Relaxed structures: bilayer KC2H3O3

The layers stand free in vacuum.

One layer alone (4 C, 6 H, 2 K and 6 O atoms), relaxed in r2SCAN+rVV10:
18
Lattice="3.6971 0.0057 0 -0.2281 5.4879 0 0 0 34.56" pbc="T T F"
H 2.154 1.743 17.482
H 3.253 0.437 18.001
C 2.878 1.432 18.238
H -0.01 2.155 18.264
O 2.252 1.322 19.517
O 2.151 3.584 19.55
C 1.855 2.52 20.112
K 0.298 5.101 20.835
O 1.221 2.338 21.181
O 2.244 5.11 22.869
K 3.166 2.345 23.216
C 1.608 4.927 23.937
O 1.44 0.636 24.534
O 1.31 3.862 24.497
C 0.811 0.522 25.812
H 3.464 5.296 25.778
H 0.447 1.519 26.056
H 1.532 0.196 26.565
